Relaxed surfaces of Ta9S5 (Aem2)

Miller indices refer to the conventional cell with roughly a = 7.4 Å, b = 48.4 Å, c = 5.6 Å. A slab's termination, or an adsorbate's site, needn't be the most stable one. Unless it was free, the lattice is the bulk crystal's, which may come from another functional.

A (010) slab (20 S and 36 Ta atoms), relaxed in r2SCAN:
56
Lattice="5.586 0 0 0 7.4258 0 0 0 37.7406" pbc="T T F"
S 1.415 1.155 7.377
S 4.208 6.271 7.377
Ta 3.449 0.754 8.692
S 4.152 3.064 8.688
S 1.359 4.362 8.688
Ta 0.656 6.672 8.692
Ta 0.651 2.082 9.618
Ta 3.444 5.344 9.618
Ta 2.051 0.042 11.097
Ta 3.547 2.605 11.057
Ta 0.754 4.821 11.057
Ta 4.844 7.383 11.097
Ta 0.602 2.097 12.557
Ta 3.395 5.329 12.557
S 4.089 3.068 13.412
S 1.296 4.357 13.412
Ta 3.348 0.759 13.482
Ta 0.555 6.667 13.482
S 1.288 1.194 14.985
S 4.081 6.232 14.985
Ta 3.347 0.761 16.483
S 4.096 3.071 16.516
S 1.303 4.355 16.516
Ta 0.554 6.665 16.483
Ta 0.596 2.101 17.397
Ta 3.389 5.325 17.397
Ta 2.047 0.048 18.87
Ta 3.527 2.638 18.87
Ta 0.734 4.788 18.87
Ta 4.84 7.378 18.87
Ta 0.596 2.101 20.344
Ta 3.389 5.325 20.344
S 4.096 3.071 21.224
S 1.303 4.355 21.224
Ta 3.347 0.761 21.258
Ta 0.554 6.665 21.258
S 1.288 1.194 22.756
S 4.081 6.232 22.756
Ta 3.348 0.759 24.258
S 4.089 3.068 24.328
S 1.296 4.357 24.328
Ta 0.555 6.667 24.258
Ta 0.602 2.097 25.183
Ta 3.395 5.329 25.183
Ta 2.051 0.042 26.643
Ta 4.844 7.383 26.643
Ta 3.547 2.605 26.683
Ta 0.754 4.821 26.683
Ta 0.651 2.082 28.122
Ta 3.444 5.344 28.122
Ta 3.449 0.754 29.049
Ta 0.656 6.672 29.049
S 4.152 3.064 29.052
S 1.359 4.362 29.052
S 1.415 1.155 30.364
S 4.208 6.271 30.364

A (100) slab (40 S and 72 Ta atoms), relaxed in r2SCAN:
112
Lattice="5.586 0 0 -2.793 24.2802 0 0 0 28.5122" pbc="T T F"
S 1.418 2.204 7.263
S 1.418 22.077 7.263
S 1.357 6.603 7.415
S 1.383 9.918 7.404
S 1.383 14.362 7.404
S 1.357 17.677 7.415
Ta 0.759 4.366 8.069
Ta 0.771 12.14 8.107
Ta 0.759 19.914 8.069
Ta 3.42 2.977 8.495
Ta -2.166 21.303 8.495
Ta 3.385 5.819 8.602
Ta 3.375 10.694 8.619
Ta 3.375 13.586 8.619
Ta 3.385 18.461 8.602
S 4.178 0.744 9.074
S -1.407 23.537 9.074
S 4.186 8.247 9.29
S -1.4 16.034 9.29
Ta 0.697 1.891 9.659
Ta 0.697 22.389 9.659
Ta 0.596 6.725 9.804
Ta 0.593 9.763 9.799
Ta 0.593 14.517 9.799
Ta 0.596 17.555 9.804
Ta 4.831 4.314 10.528
Ta -0.755 19.966 10.528
Ta 2.03 4.314 10.628
Ta -0.771 12.14 10.565
Ta 2.03 19.967 10.628
Ta 2.014 12.14 10.684
Ta 3.461 1.854 11.266
Ta 3.341 6.725 11.293
Ta 3.329 9.737 11.298
Ta 3.329 14.543 11.298
Ta 3.341 17.555 11.293
Ta -2.125 22.426 11.266
S 1.343 0.691 11.712
S 1.288 8.229 11.745
S 1.288 16.051 11.745
S 1.344 23.589 11.712
Ta 0.609 2.839 12.617
Ta 0.578 5.799 12.635
Ta 0.578 18.481 12.635
Ta 0.609 21.441 12.617
Ta 0.558 10.639 12.651
Ta 0.558 13.641 12.651
Ta 3.519 4.296 13.148
Ta -2.067 19.984 13.148
Ta 3.491 12.14 13.211
S 4.118 1.973 13.615
S 4.076 6.648 13.615
S 4.067 9.776 13.618
S -1.519 14.504 13.618
S -1.51 17.633 13.615
S -1.468 22.308 13.615
S 1.325 1.973 14.897
S 1.283 6.648 14.898
S 1.274 9.776 14.894
S 1.274 14.504 14.894
S 1.283 17.633 14.898
S 1.325 22.308 14.897
Ta 0.698 12.14 15.301
Ta 0.726 4.296 15.365
Ta 0.726 19.984 15.365
Ta 3.402 2.839 15.895
Ta 3.371 5.799 15.877
Ta 3.351 10.639 15.861
Ta 3.351 13.641 15.861
Ta 3.371 18.481 15.877
Ta -2.184 21.441 15.895
S 4.136 0.691 16.8
S 4.081 8.229 16.767
S -1.505 16.051 16.767
S -1.449 23.589 16.8
Ta 0.668 1.854 17.246
Ta 0.548 6.725 17.219
Ta 0.536 9.737 17.214
Ta 0.536 14.543 17.214
Ta 0.548 17.555 17.219
Ta 0.668 22.426 17.246
Ta -0.779 12.14 17.828
Ta 4.823 4.314 17.884
Ta 2.022 12.14 17.948
Ta -0.763 19.967 17.884
Ta 2.038 4.314 17.984
Ta 2.038 19.966 17.984
Ta 3.389 6.725 18.709
Ta 3.386 9.763 18.714
Ta 3.386 14.517 18.714
Ta 3.389 17.555 18.709
Ta 3.49 1.891 18.853
Ta -2.096 22.389 18.853
S 1.393 8.247 19.222
S 1.393 16.034 19.222
S 1.385 0.744 19.438
S 1.386 23.537 19.438
Ta 0.592 5.819 19.91
Ta 0.582 10.694 19.893
Ta 0.582 13.586 19.893
Ta 0.592 18.461 19.91
Ta 0.626 2.977 20.017
Ta 0.627 21.303 20.017
Ta 3.552 4.366 20.443
Ta 3.564 12.14 20.405
Ta -2.034 19.914 20.443
S 4.15 6.603 21.097
S 4.176 9.918 21.108
S -1.41 14.362 21.108
S -1.436 17.677 21.097
S 4.211 2.204 21.25
S -1.375 22.077 21.25

A (001) slab (80 S and 144 Ta atoms), relaxed in r2SCAN with the first 86 atoms held:
224
Lattice="7.4258 0 0 0 48.5604 0 0 0 25.3722" pbc="T T F"
Ta 6.676 6.752 11.538
Ta 6.668 9.748 11.538
Ta 6.668 14.532 11.538
Ta 6.676 17.528 11.538
Ta 0.75 31.032 11.538
Ta 0.758 34.028 11.538
Ta 0.758 38.812 11.538
Ta 0.75 41.808 11.538
Ta 6.64 1.89 11.638
Ta 2.09 2.916 11.611
Ta 2.094 5.836 11.58
Ta 2.105 10.669 11.58
Ta 2.105 13.611 11.58
Ta 2.094 18.444 11.58
Ta 2.09 21.364 11.611
Ta 6.64 22.39 11.638
Ta 0.786 26.17 11.638
Ta 5.335 27.196 11.611
Ta 5.332 30.116 11.58
Ta 5.321 34.949 11.58
Ta 5.321 37.891 11.58
Ta 5.332 42.724 11.58
Ta 5.335 45.644 11.611
Ta 0.786 46.67 11.638
Ta 4.831 4.353 11.731
Ta 4.79 12.14 11.721
Ta 4.831 19.927 11.731
Ta 2.595 28.633 11.731
Ta 2.636 36.42 11.721
Ta 2.595 44.208 11.731
S 1.282 0.72 12.329
S 4.333 2.035 12.336
S 4.36 6.702 12.278
S 1.197 8.255 12.274
S 4.357 9.785 12.286
S 4.357 14.495 12.286
S 1.197 16.025 12.274
S 4.36 17.579 12.278
S 4.333 22.245 12.336
S 1.282 23.56 12.329
S 6.144 25 12.329
S 3.093 26.316 12.336
S 3.066 30.982 12.278
S 6.229 32.536 12.274
S 3.069 34.065 12.286
S 3.069 38.776 12.286
S 6.229 40.305 12.274
S 3.066 41.859 12.278
S 3.093 46.525 12.336
S 6.144 47.841 12.329
Ta 0.048 4.346 13.036
Ta 0.05 12.14 13.039
Ta 0.048 19.934 13.036
Ta 7.378 28.626 13.036
Ta 7.375 36.42 13.039
Ta 7.378 44.214 13.036
Ta 0.75 6.752 14.331
Ta 0.758 9.748 14.331
Ta 0.758 14.532 14.331
Ta 0.75 17.528 14.331
Ta 6.676 31.032 14.331
Ta 6.668 34.028 14.331
Ta 6.668 38.812 14.331
Ta 6.676 41.808 14.331
Ta 0.786 1.89 14.431
Ta 5.335 2.916 14.404
Ta 5.332 5.836 14.373
Ta 5.321 10.669 14.373
Ta 5.321 13.611 14.373
Ta 5.332 18.444 14.373
Ta 5.335 21.364 14.404
Ta 0.786 22.39 14.431
Ta 6.64 26.17 14.431
Ta 2.09 27.196 14.404
Ta 2.094 30.116 14.373
Ta 2.105 34.949 14.373
Ta 2.105 37.891 14.373
Ta 2.094 42.724 14.373
Ta 2.09 45.644 14.404
Ta 6.64 46.67 14.431
Ta 2.595 4.353 14.524
Ta 2.636 12.14 14.514
Ta 2.595 19.927 14.524
Ta 4.831 28.633 14.524
Ta 4.79 36.42 14.514
Ta 4.831 44.208 14.524
Ta 7.154 4.329 7.64
Ta 6.997 12.14 7.646
Ta 7.154 19.951 7.64
Ta 0.272 28.609 7.64
Ta 0.429 36.42 7.646
Ta 0.272 44.231 7.64
Ta 0.547 6.646 8.914
Ta 0.542 9.829 8.948
Ta 0.542 14.451 8.948
Ta 0.547 17.634 8.914
Ta 6.879 30.926 8.914
Ta 6.884 34.109 8.948
Ta 6.884 38.731 8.948
Ta 6.879 41.915 8.914
Ta 0.624 1.982 9.005
S 2.925 9.753 9.049
S 2.925 14.528 9.049
Ta 0.624 22.298 9.005
Ta 6.802 26.262 9.005
S 4.501 34.033 9.049
S 4.501 38.808 9.049
Ta 6.802 46.579 9.005
S 3.005 1.995 9.093
Ta 5.257 2.992 9.079
Ta 2.489 4.346 9.117
S 2.926 6.735 9.078
S 2.926 17.546 9.078
Ta 2.489 19.934 9.117
Ta 5.257 21.288 9.079
S 3.005 22.285 9.093
S 4.421 26.275 9.093
Ta 2.169 27.272 9.079
Ta 4.937 28.626 9.117
S 4.5 31.015 9.078
S 4.5 41.826 9.078
Ta 4.937 44.214 9.117
Ta 2.169 45.569 9.079
S 4.421 46.565 9.093
Ta 5.193 5.809 9.183
Ta 5.192 10.689 9.159
Ta 2.544 12.14 9.163
Ta 5.192 13.591 9.159
Ta 5.193 18.471 9.183
Ta 2.233 30.089 9.183
Ta 2.234 34.97 9.159
Ta 4.882 36.42 9.163
Ta 2.234 37.871 9.159
Ta 2.233 42.751 9.183
S 6.063 0.707 9.368
S 6.11 8.239 9.416
S 6.11 16.041 9.416
S 6.063 23.573 9.368
S 1.363 24.988 9.368
S 1.316 32.519 9.416
S 1.316 40.321 9.416
S 1.363 47.853 9.368
Ta 7.388 4.355 10.33
Ta 7.393 12.14 10.312
Ta 7.388 19.926 10.33
Ta 0.037 28.635 10.33
Ta 0.033 36.42 10.312
Ta 0.037 44.206 10.33
S 6.177 8.265 14.981
S 6.177 16.016 14.981
S 1.249 32.545 14.981
S 1.249 40.296 14.981
S 3.078 6.702 15.104
S 3.061 9.79 15.126
S 3.061 14.49 15.126
S 3.078 17.578 15.104
S 4.348 30.982 15.104
S 4.365 34.07 15.126
S 4.365 38.77 15.126
S 4.348 41.858 15.104
S 3.085 2.051 15.23
S 3.085 22.229 15.23
S 4.341 26.332 15.23
S 4.341 46.509 15.23
S 6.135 0.732 15.313
S 6.135 23.548 15.313
S 1.291 25.012 15.313
S 1.291 47.828 15.313
Ta 7.382 4.409 15.927
Ta 7.365 12.14 15.93
Ta 7.382 19.871 15.927
Ta 0.044 28.69 15.927
Ta 0.061 36.42 15.93
Ta 0.044 44.151 15.927
Ta 4.577 12.14 16.936
Ta 2.848 36.42 16.936
Ta 4.64 4.536 16.962
Ta 6.619 6.879 16.999
Ta 6.56 9.72 17.005
Ta 6.56 14.561 17.005
Ta 6.619 17.401 16.999
Ta 4.64 19.744 16.962
Ta 2.786 28.817 16.962
Ta 0.807 31.159 16.999
Ta 0.866 34 17.005
Ta 0.866 38.841 17.005
Ta 0.807 41.681 16.999
Ta 2.786 44.024 16.962
Ta 2.043 5.961 17.134
Ta 2.042 10.674 17.128
Ta 2.042 13.606 17.128
Ta 2.043 18.319 17.134
Ta 5.383 30.241 17.134
Ta 5.384 34.954 17.128
Ta 5.384 37.886 17.128
Ta 5.383 42.6 17.134
Ta 6.564 2.099 17.224
Ta 2.082 3.077 17.192
Ta 2.082 21.203 17.192
Ta 6.564 22.181 17.224
Ta 0.862 26.379 17.224
Ta 5.344 27.357 17.192
Ta 5.344 45.483 17.192
Ta 0.862 46.461 17.224
S 1.007 8.341 18.002
S 1.007 15.939 18.002
S 6.418 32.621 18.002
S 6.418 40.219 18.002
S 4.474 6.539 18.209
S 4.473 10.161 18.235
S 4.473 14.119 18.235
S 4.474 17.741 18.209
S 2.952 30.819 18.209
S 2.952 34.441 18.235
S 2.952 38.399 18.235
S 2.952 42.021 18.209
S 4.454 2.571 18.309
S 4.454 21.709 18.309
S 2.972 26.851 18.309
S 2.972 45.989 18.309
S 0.877 1.709 18.741
S 0.877 22.571 18.741
S 6.548 25.989 18.741
S 6.548 46.851 18.741

A (101) slab (100 S and 180 Ta atoms), relaxed in r2SCAN with the first 103 atoms held:
280
Lattice="9.2923 0 0 0 48.5604 0 0 0 25.8185" pbc="T T F"
S 2.417 25 10.982
S 2.519 32.536 10.989
S 2.519 40.305 10.989
S 2.417 47.841 10.982
S 7.602 6.702 11.322
S 7.6 9.785 11.331
S 7.6 14.495 11.331
S 7.602 17.579 11.322
S 7.588 2.035 11.386
S 7.588 22.245 11.386
Ta 4.516 31.032 11.571
Ta 4.523 34.028 11.575
Ta 4.523 38.812 11.575
Ta 4.516 41.808 11.571
Ta 4.485 26.17 11.673
Ta 4.485 46.67 11.673
Ta 0.049 28.633 11.946
Ta 0.022 36.42 11.914
Ta 0.049 44.208 11.946
Ta 0.54 5.836 12.127
Ta 0.531 10.669 12.121
Ta 0.531 13.611 12.121
Ta 0.54 18.444 12.127
S 8.579 26.316 12.131
S 8.636 30.982 12.1
S 8.628 34.065 12.105
S 8.628 38.776 12.105
S 8.636 41.859 12.1
S 8.579 46.525 12.131
Ta 0.524 2.916 12.154
Ta 0.524 21.364 12.154
Ta 3.055 4.346 12.346
Ta 3.056 12.14 12.35
Ta 3.055 19.934 12.346
Ta 2.978 28.626 12.289
Ta 2.975 36.42 12.289
Ta 2.978 44.214 12.289
Ta 5.544 2.916 12.436
Ta 5.565 5.836 12.413
S 4.431 8.255 12.428
Ta 5.574 10.669 12.419
Ta 5.574 13.611 12.419
S 4.431 16.025 12.428
Ta 5.565 18.444 12.413
Ta 5.544 21.364 12.436
S 4.467 0.72 12.523
S 4.467 23.56 12.523
Ta 5.875 28.633 12.834
Ta 5.875 44.208 12.834
Ta 1.639 31.032 12.902
Ta 1.633 34.028 12.897
Ta 5.914 36.42 12.851
Ta 1.633 38.812 12.897
Ta 1.639 41.808 12.902
Ta 1.55 26.17 12.96
Ta 1.55 46.67 12.96
S 0.738 0.72 13.214
S 0.84 8.255 13.221
S 0.84 16.025 13.221
S 0.738 23.56 13.214
S 5.909 26.316 13.618
S 5.923 30.982 13.554
S 5.92 34.065 13.563
S 5.92 38.776 13.563
S 5.923 41.859 13.554
S 5.909 46.525 13.618
Ta 2.837 6.752 13.803
Ta 2.844 9.748 13.807
Ta 2.844 14.532 13.807
Ta 2.837 17.528 13.803
Ta 2.806 1.89 13.905
Ta 2.806 22.39 13.905
Ta 7.635 12.14 14.146
Ta 7.662 4.353 14.178
Ta 7.662 19.927 14.178
S 6.957 6.702 14.332
S 6.949 9.785 14.337
S 6.949 14.495 14.337
S 6.957 17.579 14.332
S 6.9 2.035 14.363
S 6.9 22.245 14.363
Ta 8.137 27.196 14.386
Ta 8.153 30.116 14.359
Ta 8.144 34.949 14.353
Ta 8.144 37.891 14.353
Ta 8.153 42.724 14.359
Ta 8.137 45.644 14.386
Ta 1.299 4.346 14.521
Ta 1.296 12.14 14.521
Ta 1.299 19.934 14.521
Ta 1.376 28.626 14.578
Ta 3.886 30.116 14.645
Ta 1.377 36.42 14.582
Ta 3.886 42.724 14.645
Ta 1.376 44.214 14.578
Ta 3.865 27.196 14.668
S 2.752 32.536 14.66
Ta 3.895 34.949 14.652
Ta 3.895 37.891 14.652
S 2.752 40.305 14.66
Ta 3.865 45.644 14.668
S 2.788 25 14.755
S 2.788 47.841 14.755
S 6.685 2.25 7.245
S 6.685 22.03 7.245
S 2.764 26.385 7.351
S 2.915 30.879 7.4
S 2.892 34.152 7.417
S 2.892 38.689 7.417
S 2.915 41.961 7.4
S 2.764 46.455 7.351
Ta 3.555 28.599 7.67
Ta 3.573 36.42 7.696
Ta 3.555 44.242 7.67
Ta 4.124 3.069 7.83
Ta 4.007 10.833 7.794
Ta 4.007 13.448 7.794
Ta 4.124 21.211 7.83
Ta 3.824 5.796 7.9
Ta 3.824 18.485 7.9
Ta 6.376 28.555 7.94
Ta 6.413 36.42 7.947
Ta 6.376 44.286 7.94
Ta 6.387 4.613 7.973
Ta 6.387 19.668 7.973
Ta 6.638 12.14 8.153
S 7.855 8.242 8.267
S 1.76 10.102 8.32
S 1.76 14.179 8.32
S 7.855 16.038 8.267
S 3.946 0.724 8.513
S 3.946 23.556 8.513
S 1.669 6.625 8.553
S 4.257 8.263 8.61
S 4.257 16.018 8.61
S 1.669 17.656 8.553
Ta 4.79 26.224 8.646
Ta 4.961 30.932 8.641
Ta 4.961 41.909 8.641
Ta 4.79 46.616 8.646
Ta 4.936 34.087 8.666
Ta 4.936 38.754 8.666
Ta 9.055 28.637 8.766
Ta 9.086 36.42 8.819
Ta 9.055 44.203 8.766
Ta 8.43 2.973 8.864
Ta 8.43 21.308 8.864
S 9.24 26.295 8.973
S 0.024 30.952 9.024
S 0.004 34.092 9.016
S 0.004 38.749 9.016
S 0.024 41.888 9.024
S 9.24 46.545 8.973
Ta 8.684 5.984 9.102
Ta 8.684 18.296 9.102
Ta 8.776 10.406 9.176
Ta 8.776 13.875 9.176
Ta 6.09 9.75 9.404
Ta 6.09 14.53 9.404
Ta 6.045 6.837 9.471
Ta 6.045 17.443 9.471
Ta 5.941 1.813 9.608
Ta 5.941 22.468 9.608
S 1.081 1.983 9.718
Ta 1.75 4.385 9.679
Ta 1.75 19.896 9.679
S 1.081 22.297 9.718
Ta 1.586 12.14 9.83
Ta 2.163 27.158 9.849
Ta 2.163 45.683 9.849
Ta 2.241 30.131 9.857
Ta 2.218 34.925 9.863
Ta 2.218 37.916 9.863
Ta 2.241 42.709 9.857
Ta 4.642 4.382 10.142
Ta 4.68 12.14 10.142
Ta 4.642 19.898 10.142
S 6.191 32.508 10.14
S 6.191 40.332 10.14
S 6.175 24.956 10.174
Ta 4.721 28.609 10.171
Ta 4.741 36.42 10.177
Ta 4.721 44.231 10.171
S 6.175 47.885 10.174
Ta 7.176 27.168 10.288
Ta 7.206 30.105 10.279
Ta 7.2 34.928 10.293
Ta 7.2 37.912 10.293
Ta 7.206 42.736 10.279
Ta 7.176 45.673 10.288
Ta 3.217 9.762 10.543
Ta 3.217 14.518 10.543
Ta 3.216 6.792 10.632
Ta 3.216 17.488 10.632
Ta 3.242 1.843 10.724
Ta 3.242 22.437 10.724
Ta 7.41 4.351 10.878
Ta 7.512 12.14 10.918
Ta 7.41 19.929 10.878
Ta 0 9.805 15.013
Ta 4.238 12.14 15.05
Ta 0 14.475 15.013
Ta 4.184 4.373 15.067
Ta 4.184 19.907 15.067
Ta 9.256 6.819 15.209
Ta 9.256 17.461 15.209
Ta 9.17 1.852 15.265
Ta 9.17 22.428 15.265
S 8.525 32.571 15.252
S 8.525 40.269 15.252
S 8.319 25.018 15.529
S 8.319 47.822 15.529
S 4.23 6.681 15.91
S 4.23 17.599 15.91
S 4.183 2.092 16.004
S 4.222 9.854 15.967
S 4.222 14.426 15.967
S 4.183 22.188 16.004
Ta 6.109 28.644 15.97
Ta 1.2 34.017 16.036
Ta 6.223 36.42 15.989
Ta 1.2 38.824 16.036
Ta 6.109 44.197 15.97
Ta 1.17 31.061 16.059
Ta 1.17 41.779 16.059
Ta 1.185 26.248 16.174
Ta 1.185 46.593 16.174
Ta 6.518 5.828 16.492
Ta 6.566 10.664 16.482
Ta 6.566 13.616 16.482
Ta 6.518 18.452 16.492
Ta 6.494 2.948 16.554
Ta 6.494 21.332 16.554
Ta 2.084 3.013 16.819
Ta 2.056 5.937 16.758
Ta 2.059 10.653 16.751
Ta 2.059 13.628 16.751
Ta 2.056 18.344 16.758
Ta 2.084 21.267 16.819
Ta 8.932 4.311 16.875
Ta 8.935 12.14 16.939
Ta 8.932 19.969 16.875
Ta 2.959 28.523 16.918
Ta 8.946 28.817 16.896
Ta 7.412 31.123 16.89
Ta 7.396 34.133 16.932
Ta 9.099 36.42 16.949
Ta 7.396 38.707 16.932
Ta 7.412 41.717 16.89
Ta 8.946 44.024 16.896
Ta 2.959 44.318 16.918
S 5.04 30.582 16.983
Ta 3.08 36.42 17.016
S 5.04 42.259 16.983
Ta 7.345 26.472 17.126
S 4.945 34.611 17.119
S 4.945 38.229 17.119
Ta 7.345 46.369 17.126
S 4.884 26.866 17.168
S 4.884 45.975 17.168
S 1.24 0.664 17.258
S 1.24 23.616 17.258
Ta 8.922 9.356 17.593
Ta 8.922 14.924 17.593
S 6.815 8.072 17.877
S 6.815 16.208 17.877
Ta 8.713 1.909 18.119
Ta 8.852 6.694 18.089
Ta 8.852 17.586 18.089
Ta 8.713 22.371 18.119
S 1.552 29.983 18.203
S 1.53 34.884 18.212
S 1.53 37.957 18.212
S 1.552 42.857 18.203
S 1.637 7.979 18.314
S 1.637 16.301 18.314
S 0.01 26.849 18.396
S 0.01 45.992 18.396
S 6.472 1.603 18.589
S 6.472 22.677 18.589

A (120) slab (40 S and 72 Ta atoms), relaxed in r2SCAN with the first 78 atoms held:
112
Lattice="5.586 0 0 -2.793 25.3904 0 0 0 33.8276" pbc="T T F"
Ta 3.398 16.103 11.781
Ta 0.562 20.19 11.939
S 1.302 12.027 12.022
Ta -2.231 23.496 12.504
Ta 3.428 2.166 12.665
Ta 0.755 9.919 13.159
Ta 3.397 11.484 13.205
Ta 0.562 15.616 13.338
Ta -0.73 18.11 13.315
S 1.36 3.302 13.366
S 1.36 7.557 13.361
S -1.495 14.06 13.355
Ta 2.063 18.139 13.411
Ta -2.231 20.634 13.388
S 1.298 22.189 13.371
Ta 0.604 24.766 13.522
Ta 0.755 0.94 13.567
Ta 3.428 8.693 14.062
Ta 0.562 12.753 14.222
S 4.153 3.664 14.551
S -1.491 24.222 14.704
Ta 3.355 16.059 14.787
Ta 0.605 20.147 14.946
S 4.146 6.829 15.477
Ta 0.662 8.093 15.609
Ta -0.733 10.657 15.597
S 1.298 14.76 15.644
S -1.483 21.275 15.609
Ta 3.548 1.594 15.705
Ta 2.06 10.686 15.689
Ta 3.355 13.192 15.656
Ta 0.635 3.115 15.768
Ta 0.605 17.334 15.806
S 1.353 5.452 15.898
Ta -2.048 18.896 15.884
S 1.302 24.601 15.942
Ta 0.604 0.322 16.618
Ta 3.455 4.478 16.715
S 1.31 21.651 16.841
S -1.483 16.77 16.987
Ta 3.455 8.553 17.113
Ta 0.604 12.709 17.209
S 1.353 7.579 17.929
S -1.491 13.821 17.885
Ta 0.745 19.526 17.944
Ta -2.188 21.088 18.022
Ta 2.06 2.345 18.139
Ta 0.635 9.916 18.06
Ta 3.548 11.437 18.122
Ta 4.853 2.373 18.231
Ta 0.662 4.938 18.218
S 1.31 17.146 18.218
S -1.495 23.661 18.184
Ta 0.562 25.23 18.172
S 4.146 6.202 18.35
Ta 3.398 18.274 18.882
Ta 0.562 22.362 19.04
S 1.302 14.199 19.123
S 4.153 9.367 19.276
Ta 0.562 0.278 19.605
Ta 3.428 4.338 19.766
Ta 0.755 12.091 20.26
Ta 3.397 13.656 20.306
Ta 0.562 17.788 20.439
Ta -0.73 20.282 20.416
S 1.36 5.474 20.467
S 1.36 9.729 20.462
S -1.495 16.232 20.456
Ta 2.063 20.311 20.513
Ta -2.231 22.805 20.489
S 1.298 24.361 20.472
Ta 3.397 1.547 20.623
Ta 0.755 3.112 20.668
Ta 3.428 10.865 21.163
Ta 0.562 14.925 21.323
S 1.302 1.003 21.805
Ta 3.355 18.231 21.888
Ta 0.605 22.319 22.047
S 4.222 1.419 7.423
S 1.339 22.528 8.719
Ta 0.778 24.869 8.734
Ta 0.659 0.949 8.79
S 1.455 3.316 8.842
Ta -2.202 23.598 9.632
Ta 3.501 2.227 9.668
S 1.374 19.34 9.687
S 1.337 15.05 10.957
Ta 0.769 17.392 10.971
Ta 3.378 18.9 11.039
S -1.424 21.46 11.005
Ta 2.048 0.151 11.087
Ta 0.682 2.68 11.117
S 4.218 4.046 11.11
Ta 0.602 23.046 11.06
Ta 4.83 0.184 11.178
Ta -0.756 12.847 22.649
S 4.218 8.985 22.717
Ta 0.682 10.351 22.711
Ta 2.048 12.88 22.741
Ta 3.395 15.375 22.768
S 1.369 16.962 22.823
Ta 0.585 19.521 22.789
Ta -2.024 21.029 22.856
S -1.456 23.371 22.87
S -1.419 19.081 24.141
Ta 3.501 10.804 24.159
Ta 0.591 14.823 24.196
S 1.455 9.715 24.985
Ta 0.659 12.082 25.038
Ta 3.571 13.552 25.093
S -1.454 15.894 25.109
S 4.222 11.611 26.405

A (011) slab (40 S and 72 Ta atoms), relaxed in r2SCAN with the first 47 atoms held:
112
Lattice="7.4258 0 0 0 24.4403 0 0 0 27.492" pbc="T T F"
S 4.333 20.986 11.575
Ta 2.595 2.961 11.703
Ta 5.332 4.452 11.723
S 1.282 22.294 11.718
Ta 0.75 5.367 11.786
S 6.144 23.724 11.882
S 3.093 0.59 12.04
Ta 0.048 18.611 12.006
Ta 0.758 8.344 12.128
Ta 5.321 9.253 12.276
S 3.066 5.232 12.515
Ta 2.636 10.699 12.584
Ta 5.321 12.176 12.612
S 6.229 6.776 12.689
Ta 0.758 13.096 12.675
S 3.069 8.294 12.876
Ta 7.378 2.805 12.999
Ta 0.75 16.072 13.018
Ta 5.332 16.978 13.164
S 3.069 12.974 13.414
Ta 2.595 18.434 13.483
Ta 5.335 19.875 13.529
S 6.229 14.495 13.577
Ta 0.786 20.891 13.672
S 3.066 16.038 13.758
Ta 7.375 10.548 13.893
Ta 6.64 0.206 14.104
Ta 2.09 1.229 14.195
S 3.093 20.667 14.35
Ta 4.831 2.642 14.478
Ta 2.094 4.133 14.498
S 6.144 21.975 14.493
Ta 6.676 5.048 14.561
S 1.282 23.405 14.657
S 4.333 0.271 14.815
Ta 7.378 18.291 14.781
Ta 6.668 8.024 14.903
Ta 2.105 8.934 15.051
S 4.36 4.913 15.29
Ta 4.79 10.38 15.358
Ta 2.105 11.857 15.387
Ta 6.668 12.777 15.449
S 1.197 6.457 15.464
S 4.357 7.975 15.65
Ta 0.048 2.486 15.774
Ta 6.676 15.753 15.792
Ta 2.094 16.658 15.939
Ta 0.513 3.448 7.649
Ta 0.447 11.176 8.538
S 4.55 0.789 8.732
Ta 6.923 1.037 8.674
S 1.321 24.001 8.895
Ta 2.287 1.859 8.998
Ta 4.946 3.222 9.146
Ta 6.917 5.566 9.172
S 4.547 5.619 9.273
Ta 2.281 4.711 9.357
Ta 0.069 19.043 9.361
S 4.517 8.642 9.63
Ta 6.902 8.73 9.558
S 1.345 7.096 9.864
Ta 2.252 9.563 9.877
Ta 4.886 11 10.048
Ta 6.888 13.314 10.092
Ta 2.24 12.45 10.21
S 4.506 13.39 10.208
Ta 0.054 3.125 10.31
Ta 6.859 16.509 10.401
S 4.478 16.387 10.608
S 1.297 14.863 10.719
Ta 2.217 17.334 10.766
Ta 4.911 18.766 10.852
Ta 2.09 20.118 10.916
Ta 6.699 21.153 11.086
Ta 0.038 10.863 11.183
Ta 0.78 0.476 11.284
Ta 5.284 1.515 11.363
S 4.365 12.647 16.233
Ta 4.817 18.124 16.192
S 1.25 14.172 16.263
Ta 2.094 19.533 16.299
Ta 6.67 20.438 16.46
S 4.343 15.727 16.559
Ta 0.055 10.211 16.767
Ta 0.829 24.376 16.826
Ta 5.329 1.023 16.918
Ta 2.739 2.452 16.912
Ta 5.352 3.876 17.215
Ta 0.76 4.799 17.235
S 4.366 20.374 17.217
S 1.171 21.665 17.475
Ta 0.829 7.679 17.584
Ta 0.046 17.866 17.639
Ta 5.359 8.614 17.766
Ta 2.832 10.088 17.767
S 2.945 0.344 17.971
Ta 5.372 11.528 18.118
Ta 0.865 12.492 18.106
S 6.361 6.163 18.323
S 2.905 4.3 18.382
Ta 0.819 15.309 18.429
S 6.495 24.036 18.397
Ta 2.807 17.628 18.635
Ta 5.384 16.206 18.659
S 2.934 7.967 18.83
Ta 5.346 19.064 19.027
Ta 0.864 20.006 19.179
S 2.958 11.913 19.274
S 6.423 13.741 19.259
S 2.963 15.503 19.669
S 2.98 19.429 20.197
S 6.594 20.13 20.77
